Relaxed surfaces of Ba5Bi3 (P63/mcm)

Miller indices refer to the conventional cell with roughly a = 10.3 Å, c = 8.0 Å. A slab's termination, or an adsorbate's site, needn't be the most stable one. Unless it was free, the lattice is the bulk crystal's, which may come from another functional.

A (0001) slab (20 Ba and 12 Bi atoms, net moment 1.8 μB), relaxed in r2SCAN with the first 16 atoms held:
32
Lattice="10.2422 0 0 -5.1211 8.87 0 0 0 29.7404" pbc="T T F"
Ba 5.121 2.957 11.883
Ba 0 5.913 11.883
Ba 2.608 0 13.874
Bi 6.239 0 13.874
Ba -1.304 2.258 13.874
Bi 2.002 3.467 13.874
Bi -3.119 5.403 13.874
Ba 3.817 6.612 13.874
Ba 5.121 2.957 15.866
Ba 0 5.913 15.866
Bi 4.003 0 17.857
Ba 7.635 0 17.857
Ba 1.304 2.258 17.857
Bi -2.002 3.467 17.857
Bi 3.119 5.403 17.857
Ba -3.817 6.612 17.857
Ba 5.121 2.957 7.776
Ba 0 5.913 7.776
Bi 4.134 0 9.586
Bi -2.067 3.58 9.586
Bi 3.054 5.29 9.586
Ba 7.709 0 10.172
Ba 1.267 2.194 10.172
Ba -3.854 6.676 10.172
Ba 5.121 2.957 19.938
Ba 0 5.913 19.938
Bi 6.651 0 21.428
Bi 1.796 3.11 21.428
Bi -3.325 5.76 21.428
Ba 3.136 0 21.903
Ba -1.568 2.716 21.903
Ba 3.553 6.154 21.903

A (0001) slab (20 Ba and 12 Bi atoms, net moment 2.2 μB), relaxed in r2SCAN:
32
Lattice="10.2422 0 0 -5.1211 8.87 0 0 0 31.7319" pbc="T T F"
Ba 0 5.913 8.052
Bi -1.828 3.538 9.882
Bi 2.971 5.518 9.882
Bi -1.144 8.684 9.882
Ba 7.548 0.099 10.237
Ba 1.433 2.284 10.237
Ba 6.382 6.487 10.237
Ba 5.121 2.957 11.582
Ba 0 5.913 11.994
Bi 6.244 0.055 13.872
Ba -1.289 2.28 13.947
Bi 2.046 3.435 13.872
Bi 7.073 5.38 13.872
Ba 3.791 6.614 13.947
Ba -2.502 8.846 13.947
Ba 5.121 2.957 15.779
Ba 0 5.913 15.953
Ba 7.623 0.024 17.785
Ba 1.33 2.256 17.785
Ba 6.41 6.59 17.785
Bi -1.951 3.49 17.86
Bi 3.075 5.435 17.86
Bi -1.123 8.815 17.86
Ba 5.121 2.957 19.738
Ba 0 5.913 20.15
Ba -1.261 2.383 21.495
Ba 3.688 6.586 21.495
Ba -2.427 8.771 21.495
Bi 6.265 0.186 21.85
Bi 2.15 3.352 21.85
Bi 6.949 5.332 21.85
Ba 5.121 2.957 23.68

A (10-12) slab (30 Ba and 18 Bi atoms, net moment 5.7 μB), relaxed in r2SCAN with the first 16 atoms held:
48
Lattice="10.2422 0 0 0 19.4465 0 0 0 25.9073" pbc="T T F"
Bi 2.002 3.979 11.533
Bi 3.119 13.702 11.533
Ba 8.938 2.876 12.029
Ba 6.425 12.599 12.029
Ba 0 7.026 12.348
Ba 5.121 16.749 12.348
Ba 2.608 0.816 12.954
Bi 6.239 0.816 12.954
Ba 2.514 10.539 12.954
Bi 9.124 10.539 12.954
Ba 5.121 4.329 13.559
Ba 0 14.052 13.559
Ba 6.425 8.479 13.879
Ba 8.938 18.202 13.879
Bi 3.119 7.376 14.374
Bi 2.002 17.1 14.374
Bi 8.575 2.28 8.314
Bi 6.789 12.004 8.314
Ba 9.911 5.396 8.593
Ba 5.453 15.12 8.593
Ba 1.534 1.447 8.795
Ba 3.587 11.171 8.795
Bi 1.079 8.825 9.395
Bi 4.042 18.549 9.395
Ba 5.426 2.745 9.607
Ba 9.937 12.468 9.607
Ba 7.802 9.083 9.698
Ba 7.561 18.806 9.698
Ba 3.736 6.898 10.559
Ba 1.385 16.622 10.559
Bi 7.078 5.838 10.798
Bi 8.285 15.561 10.798
Bi 8.285 5.517 15.11
Bi 7.078 15.24 15.11
Ba 1.385 4.456 15.349
Ba 3.736 14.18 15.349
Ba 7.561 2.272 16.209
Ba 7.802 11.995 16.209
Ba 9.937 8.61 16.3
Ba 5.426 18.333 16.3
Bi 4.042 2.529 16.512
Bi 1.079 12.253 16.512
Ba 1.534 0.184 17.112
Ba 3.587 9.907 17.112
Ba 5.453 5.958 17.314
Ba 9.911 15.682 17.314
Bi 6.789 9.074 17.594
Bi 8.575 18.798 17.594

A (11-21) slab (30 Ba and 18 Bi atoms, net moment 3.9 μB), relaxed in r2SCAN with the first 22 atoms held:
48
Lattice="12.9753 0 0 0.8481 12.9476 0 0 0 28.7034" pbc="T T F"
Ba 9.694 0.021 12.228
Ba 13.169 3.275 12.188
Ba 8.933 4.316 12.208
Ba 4.891 8.632 12.208
Ba 0.655 9.672 12.228
Ba 4.129 12.927 12.188
Ba 4.697 4.399 13.245
Bi 6.828 1.645 13.755
Bi 2.088 6.706 13.755
Bi 7.693 7.206 14.225
Ba 11.378 6.606 14.362
Ba 7.336 10.922 14.362
Bi 11.021 10.323 14.498
Bi 11.038 2.936 14.968
Bi 3.651 10.822 14.968
Ba 0.193 0.181 15.478
Ba 8.933 0.265 16.515
Ba 4.697 1.305 16.535
Ba 1.61 4.602 16.535
Ba 8.171 4.56 16.496
Ba 5.084 7.856 16.496
Ba 0.848 8.897 16.515
Ba 12.921 3.237 8.135
Ba 4.074 12.682 8.135
Ba 9.092 5.355 8.254
Ba 5.938 8.722 8.254
Ba 12.715 11.909 8.74
Bi 9.984 2.055 9.339
Bi 2.704 9.828 9.339
Bi 2.896 2.713 9.901
Ba 6.463 1.887 10.08
Bi 6.247 5.851 10.146
Ba 2.306 6.326 10.08
Bi 11.735 6.182 10.488
Bi 6.936 11.306 10.488
Ba 9.32 8.73 11.232
Ba 9.571 8.965 17.403
Bi 11.511 6.162 17.895
Bi 6.901 11.083 17.895
Bi 1.939 1.816 18.592
Ba 11.443 2.711 18.815
Ba 3.453 11.241 18.815
Bi 12.161 11.391 18.835
Bi 7.605 2.485 19.15
Bi 2.976 7.426 19.15
Ba 4.426 4.145 19.695
Ba 12.892 8.156 20.333
Ba 8.981 12.332 20.333

A (11-21) slab (30 Ba and 18 Bi atoms, net moment 5.6 μB), relaxed in r2SCAN with the first 22 atoms held:
48
Lattice="12.9753 0 0 0.8481 12.9476 0 0 0 28.7034" pbc="T T F"
Ba 9.694 0.021 12.228
Ba 13.169 3.275 12.188
Ba 8.933 4.316 12.208
Ba 4.891 8.632 12.208
Ba 0.655 9.672 12.228
Ba 4.129 12.927 12.188
Ba 4.697 4.399 13.245
Bi 6.828 1.645 13.755
Bi 2.088 6.706 13.755
Bi 7.693 7.206 14.225
Ba 11.378 6.606 14.362
Ba 7.336 10.922 14.362
Bi 11.021 10.323 14.498
Bi 11.038 2.936 14.968
Bi 3.651 10.822 14.968
Ba 0.193 0.181 15.478
Ba 8.933 0.265 16.515
Ba 4.697 1.305 16.535
Ba 1.61 4.602 16.535
Ba 8.171 4.56 16.496
Ba 5.084 7.856 16.496
Ba 0.848 8.897 16.515
Ba 12.947 3.204 8.127
Ba 4.043 12.71 8.127
Ba 9.108 5.343 8.251
Ba 5.926 8.739 8.251
Ba 12.613 11.814 8.643
Bi 9.996 2.03 9.322
Bi 2.679 9.842 9.322
Bi 2.911 2.726 9.92
Ba 6.468 1.877 10.07
Bi 6.258 5.862 10.137
Ba 2.296 6.332 10.07
Bi 11.73 6.175 10.493
Bi 6.929 11.302 10.493
Ba 9.3 8.71 11.235
Ba 9.572 8.965 17.406
Bi 11.51 6.16 17.894
Bi 6.899 11.082 17.894
Bi 1.938 1.815 18.588
Ba 11.442 2.709 18.818
Ba 3.451 11.241 18.818
Bi 12.163 11.392 18.835
Bi 7.604 2.482 19.148
Bi 2.974 7.426 19.148
Ba 4.426 4.146 19.691
Ba 12.89 8.155 20.334
Ba 8.98 12.33 20.334

A (10-10) slab (20 Ba and 12 Bi atoms, net moment 3.9 μB), relaxed in r2SCAN with the first 12 atoms held:
32
Lattice="7.9659 0 0 0 10.2422 0 0 0 31.2818" pbc="T T F"
Bi 1.991 3.119 13.303
Bi 5.974 7.123 13.303
Ba 0 0 13.813
Ba 3.983 0 13.813
Ba 5.974 3.817 14.512
Ba 1.991 6.425 14.512
Bi 5.974 1.118 16.77
Ba 1.991 2.514 16.77
Ba 5.974 7.729 16.77
Bi 1.991 9.124 16.77
Ba 5.974 3.817 19.028
Ba 1.991 6.425 19.028
Ba 5.974 3.198 7.641
Ba 1.991 7.044 7.641
Bi 1.991 3.735 7.985
Bi 5.974 6.507 7.985
Ba 1.991 1.327 10.283
Ba 5.974 8.915 10.283
Ba 0 5.121 10.82
Ba 3.983 5.121 10.82
Bi 5.974 2.027 11.195
Bi 1.991 8.215 11.195
Ba 0 0 19.742
Ba 3.983 0 19.742
Bi 1.991 3.122 20.22
Bi 5.974 7.12 20.22
Bi 5.974 1.95 22.305
Bi 1.991 8.292 22.305
Ba 0 5.121 22.643
Ba 3.983 5.121 22.643
Ba 1.991 1.384 23.293
Ba 5.974 8.858 23.293
